Relaxed structures: CdSe/Hg0.25Cd0.5625Mg0.1875Se on Zn0.125Cd0.875Se(001)

Each layer is strained to the substrate's lattice, and an alloy is one quasirandom cell.

A superlattice of the two layers (Cd36Hg7Mg5Se48), relaxed in r2SCAN:
96
Lattice="8.5659 0 0 0 8.5659 0 0 0 37.0175" pbc="T T T"
Cd 4.29 4.305 0.778
Cd 8.562 4.306 0.783
Cd 4.289 8.548 0.759
Cd 8.56 8.55 0.776
Se 2.145 4.294 2.322
Se 6.423 4.289 2.339
Se 2.147 8.556 2.311
Se 6.419 8.561 2.327
Cd 2.144 2.139 3.862
Cd 6.424 2.139 3.876
Cd 2.143 6.427 3.882
Cd 6.423 6.427 3.887
Se 0.005 2.14 5.42
Se 4.279 2.14 5.423
Se 0.002 6.426 5.431
Se 4.281 6.426 5.434
Cd 0.001 0.003 6.978
Cd 4.282 0.003 6.98
Cd 0.001 4.28 6.977
Cd 4.282 4.28 6.979
Se 2.141 0 8.53
Se 6.425 0 8.529
Se 2.142 4.282 8.53
Se 6.425 4.282 8.529
Cd 2.142 2.14 10.082
Cd 6.424 2.14 10.082
Cd 2.142 6.424 10.082
Cd 6.424 6.424 10.082
Se 0.001 2.138 11.63
Se 4.283 2.135 11.633
Se 0.001 6.425 11.633
Se 4.283 6.427 11.635
Cd 0.002 0 13.186
Cd 4.282 0 13.195
Cd 0.002 4.279 13.179
Cd 4.281 4.279 13.178
Se 2.137 0.003 14.747
Se 6.43 0.001 14.74
Se 2.142 4.274 14.732
Se 6.424 4.277 14.724
Cd 2.134 2.144 16.302
Cd 6.432 2.144 16.289
Cd 2.134 6.416 16.282
Cd 6.43 6.416 16.276
Se 4.291 2.144 17.838
Se 8.562 6.34 17.838
Se 4.285 6.43 17.817
Se 8.558 2.199 17.862
Cd 4.295 -0.001 19.375
Cd 4.299 4.293 19.378
Mg 8.554 4.275 19.365
Hg 8.546 8.543 19.351
Se 2.087 4.311 20.827
Se 6.484 4.365 20.875
Se 2.143 8.556 20.908
Se 6.415 8.505 20.958
Hg 2.116 2.175 22.422
Hg 6.44 2.175 22.41
Cd 2.122 6.408 22.447
Mg 6.446 6.406 22.437
Se 4.336 6.421 23.898
Se 4.28 2.153 23.973
Se 8.562 2.192 24.033
Se 8.512 6.36 23.96
Mg 0.003 4.298 25.487
Cd 4.281 4.31 25.496
Cd 4.284 8.547 25.478
Cd 8.563 8.538 25.469
Se 2.088 4.285 26.975
Se 6.479 4.309 26.966
Se 2.137 8.556 27.026
Se 6.428 8.553 27.028
Cd 2.131 2.152 28.551
Hg 6.445 2.169 28.559
Cd 2.126 6.404 28.562
Cd 6.439 6.411 28.571
Se 4.275 2.155 30.107
Se 0 6.336 30.133
Se 4.282 6.418 30.085
Se 0.018 2.196 30.156
Hg 8.553 8.544 31.635
Cd 4.299 8.563 31.629
Cd 4.298 4.293 31.663
Mg 8.556 4.276 31.658
Se 2.092 4.312 33.121
Se 6.48 4.364 33.163
Se 2.16 8.548 33.178
Se 6.408 8.5 33.221
Hg 2.131 2.166 34.694
Hg 6.427 2.166 34.679
Cd 2.137 6.412 34.738
Mg 6.432 6.41 34.716
Se 4.341 6.418 36.201
Se 8.51 6.425 36.217
Se 8.561 2.146 36.281
Se 4.283 2.153 36.265
